Relaxed surfaces of CsIn2Sb2 (P-3m1)

Miller indices refer to the conventional cell with roughly a = 5.0 Å, c = 8.8 Å. A slab's termination, or an adsorbate's site, needn't be the most stable one. Unless it was free, the lattice is the bulk crystal's, which may come from another functional.

A (0001) slab (4 Cs, 8 In and 8 Sb atoms), relaxed in r2SCAN+rVV10:
20
Lattice="4.9593 0 0 0 8.5898 0 0 0 33.9938" pbc="T T F"
Cs 0 0.027 8.522
Sb 0 5.697 10.703
Sb 2.48 1.473 10.767
In 0 2.903 11.491
In 2.48 7.138 11.488
In 2.48 1.412 13.707
In 0 5.722 13.657
Sb 0 2.862 14.421
Sb 2.48 7.15 14.424
Cs 2.48 4.297 16.997
Cs 0 8.587 16.997
Sb 2.48 1.433 19.573
Sb 0 5.735 19.57
In 0 2.883 20.287
In 2.48 7.163 20.337
In 2.48 1.392 22.503
In 0 5.747 22.505
Sb 0 2.822 23.227
Sb 2.48 7.188 23.291
Cs 2.48 4.268 25.471

A (0001) slab (2 Cs, 4 In and 4 Sb atoms), relaxed in r2SCAN+rVV10 with the first 3 atoms held:
10
Lattice="4.9593 0 0 -2.4797 4.2949 0 0 0 31.4261" pbc="T T F"
In 2.48 1.432 13.692
Sb 0 2.863 14.429
Cs 0 0 16.997
Cs 0 0 8.418
Sb 2.48 1.432 10.756
In 0 2.863 11.519
Sb 2.48 1.432 19.513
In 0 2.863 20.348
In 2.48 1.432 22.578
Sb 0 2.863 23.269

A (10-11) slab (4 Cs, 8 In and 8 Sb atoms), relaxed in r2SCAN+rVV10:
20
Lattice="4.9593 0 0 2.4797 9.7984 0 0 0 30.2107" pbc="T T F"
In 2.48 2.426 8.476
Cs 4.959 7.973 9.114
Sb 4.959 1.074 9.181
Sb 2.48 5.079 9.518
In 4.959 3.791 10.494
In 4.959 0.473 12.057
Sb 4.959 8.973 13.008
Cs 2.48 6.047 13.207
Sb 4.959 3.126 13.328
In 2.48 1.825 14.287
In 4.959 8.358 15.923
Sb 2.48 7.058 16.883
Cs 4.959 4.137 17.004
Sb 2.48 1.211 17.203
In 2.48 9.711 18.154
In 2.48 6.393 19.717
Sb 4.959 5.104 20.693
Sb 2.48 9.109 21.03
Cs 2.48 2.211 21.096
In 4.959 7.758 21.735

A (20-21) slab (12 Cs, 24 In and 24 Sb atoms), relaxed in r2SCAN+rVV10:
60
Lattice="9.9187 0 0 2.4797 18.1299 0 0 0 28.898" pbc="T T F"
In 4.939 12.624 7.961
Cs 12.141 18.103 8.32
Sb 9.875 15.074 9.021
Sb 4.915 15.49 8.989
In 9.9 12.345 9.405
Sb 2.574 11.321 9.632
Sb 7.307 11.316 9.667
Cs 4.908 8.359 9.976
In 7.481 3.014 10.09
Cs 9.945 8.425 10.065
In 2.627 14.289 10.225
In 7.227 14.293 10.2
Sb 2.453 5.529 11.137
Sb 7.434 5.832 11.14
In 2.485 2.789 11.51
Sb 5.095 1.828 11.803
Sb 9.811 1.779 11.894
Cs 9.858 17.005 12.336
In 9.758 4.737 12.398
In 5.098 4.757 12.401
Cs 5.003 17.102 12.416
In 2.473 11.383 12.513
In 7.427 11.34 12.556
Sb 2.509 14.291 13.139
Sb 7.372 14.252 13.112
Sb 4.92 10.257 13.573
Sb 9.943 10.283 13.594
In 9.901 13.212 14.095
In 4.94 13.161 14.207
Cs 2.475 7.49 14.39
Cs 7.443 7.588 14.508
In 4.979 1.917 14.691
In 9.936 1.866 14.803
Sb 4.999 4.82 15.325
Sb 9.894 4.794 15.304
Sb 2.547 0.825 15.786
Sb 7.41 0.786 15.759
In 2.492 3.737 16.342
In 7.446 3.695 16.385
In 4.821 10.321 16.497
In 10.079 10.341 16.5
Cs 7.396 16.106 16.481
Cs 2.54 16.203 16.562
Sb 10.026 13.298 17.004
Sb 4.823 13.249 17.095
In 7.433 12.288 17.388
Sb 2.484 9.245 17.758
Sb 7.465 9.549 17.761
In 2.691 0.784 18.698
In 7.292 0.789 18.673
Cs 9.892 6.652 18.833
In 2.438 12.064 18.808
Cs 5.011 6.719 18.922
Sb 2.612 3.762 19.231
Sb 7.344 3.757 19.266
In 9.937 2.732 19.493
Sb 0.044 0.003 19.877
Sb 7.483 17.718 19.909
Cs 10.176 15.105 20.578
In 4.979 2.453 20.937

A (11-22) slab (6 Cs, 12 In and 12 Sb atoms), relaxed in r2SCAN+rVV10:
30
Lattice="8.5898 0 0 0 10.1072 0 0 0 28.9848" pbc="T T F"
Sb 1.832 0.958 8.237
Cs 0.168 7.556 8.873
In 7.942 1.441 9.412
In 1.81 3.807 9.448
Sb 7.236 4.044 9.994
Sb 5.957 9.806 10.511
In 3.053 0.495 10.745
Cs 4.365 6.376 10.992
In 5.882 2.393 11.923
Sb 3.065 3.006 12.26
Sb 1.578 8.707 12.465
In 7.327 9.275 13.024
Cs 0.052 5.245 13.294
In 1.539 1.2 13.92
Sb 7.284 1.8 14.421
Sb 5.601 7.464 14.563
In 2.756 8.064 15.065
Cs 4.243 4.02 15.691
In 5.558 10.096 15.961
Sb 2.717 0.557 16.52
Sb 1.23 6.258 16.725
In 7.003 6.872 17.062
Cs 8.52 2.888 17.993
In 1.242 8.769 18.24
Sb 6.927 9.565 18.474
Sb 5.649 5.22 18.991
In 2.484 5.457 19.536
In 4.942 7.823 19.572
Cs 4.127 1.708 20.111
Sb 2.463 8.306 20.748

A (10-12) slab (10 Cs, 20 In and 20 Sb atoms), relaxed in r2SCAN+rVV10:
50
Lattice="9.9187 0 0 0 12.3023 0 0 0 31.7531" pbc="T T F"
In 4.553 4.678 8.132
Cs 9.509 0.118 8.168
Sb 2.198 2.708 8.97
Sb 6.912 2.73 8.97
In 9.522 3.8 9.255
Sb 9.522 6.287 10.488
Sb 4.575 6.527 10.582
In 2.256 4.902 11.028
In 6.878 4.897 11.037
Cs 2.136 9.23 11.308
Cs 7.089 9.217 11.307
In 2.134 1.298 11.49
In 7.125 1.316 11.485
Sb 4.63 12.115 11.943
Sb 9.586 12.068 11.993
Sb 2.174 3.419 13.544
Sb 7.085 3.419 13.557
In 4.616 1.886 14.022
In 9.577 1.91 14.038
Cs 9.745 6.254 14.337
Cs 4.785 6.251 14.4
In 4.962 10.69 14.539
In 0.014 10.64 14.595
Sb 2.493 9.124 15.147
Sb 7.411 9.134 15.152
Sb 0.028 0.476 16.601
Sb 4.946 0.486 16.606
In 2.477 11.223 17.214
In 7.425 11.273 17.158
Cs 2.654 3.36 17.353
Cs 7.613 3.357 17.416
In 2.823 7.724 17.731
In 7.781 7.7 17.715
Sb 0.354 6.191 18.196
Sb 5.265 6.191 18.209
Sb 2.809 9.798 19.81
Sb 7.772 9.844 19.76
In 0.314 8.294 20.268
In 5.305 8.312 20.263
Cs 0.35 0.394 20.446
Cs 5.303 0.38 20.445
In 0.561 4.714 20.716
In 5.183 4.709 20.725
Sb 2.864 3.084 21.171
Sb 7.836 3.323 21.265
In 7.836 5.81 22.499
Sb 0.527 6.881 22.784
Sb 5.241 6.902 22.783
In 2.886 4.932 23.621
Cs 7.848 9.492 23.585

A (11-21) slab (12 Cs, 24 In and 24 Sb atoms), relaxed in r2SCAN+rVV10:
60
Lattice="10.1072 0 0 2.807 15.5515 0 0 0 30.7012" pbc="T T F"
Cs 12.826 15.216 8.196
Sb 0.986 3.195 8.922
Sb 7.688 10.994 8.895
In 3.798 4.504 9.397
In 10.424 12.303 9.468
In 10.741 5.777 9.916
Sb 2.795 7.457 9.882
In 7.255 13.528 9.949
Sb 9.345 15.319 9.937
Cs 7.471 3.469 10.289
Cs 4.056 10.986 10.304
Sb 5.054 14.715 11.385
In 1.67 2.163 11.481
Sb 8.654 6.972 11.454
In 8.246 9.947 11.466
In 4.858 0.528 12.145
In 11.321 8.237 12.148
Sb 4.205 3.334 12.33
Sb 10.795 11.093 12.34
Cs 5.162 7.031 12.818
Cs 11.667 14.796 12.906
Sb 9.892 2.923 13.635
Sb 6.318 10.689 13.585
In 9.347 5.79 14.017
In 5.7 13.541 13.997
In 2.383 4.143 14.424
In 8.908 11.94 14.373
Sb 1.846 7.027 14.727
Sb 8.275 14.815 14.699
Cs 6.411 3.054 15.339
Cs 2.853 10.784 15.363
Sb 7.418 6.811 15.975
Sb 3.796 14.575 16.002
In 0.356 1.898 16.328
In 6.881 9.695 16.277
In 3.564 0.297 16.705
In 10.025 8.048 16.685
Sb 2.946 3.149 17.116
Sb 9.479 10.915 17.067
Cs 10.512 14.593 17.795
Cs 4.102 6.807 17.883
Sb 8.577 2.745 18.361
Sb 5.059 10.504 18.371
In 8.051 5.601 18.553
In 4.406 13.31 18.556
In 1.019 3.891 19.235
Sb 10.717 6.866 19.248
In 7.594 11.675 19.22
Sb 7.017 14.674 19.316
Cs 5.208 2.852 20.398
Cs 11.9 10.369 20.412
In 2.009 0.31 20.752
Sb 6.469 6.381 20.819
In 8.63 8.061 20.786
Sb 2.726 14.07 20.764
In 8.948 1.535 21.233
In 5.466 9.334 21.304
Sb 1.576 2.844 21.806
Sb 8.278 10.643 21.779
Cs 9.352 14.174 22.506
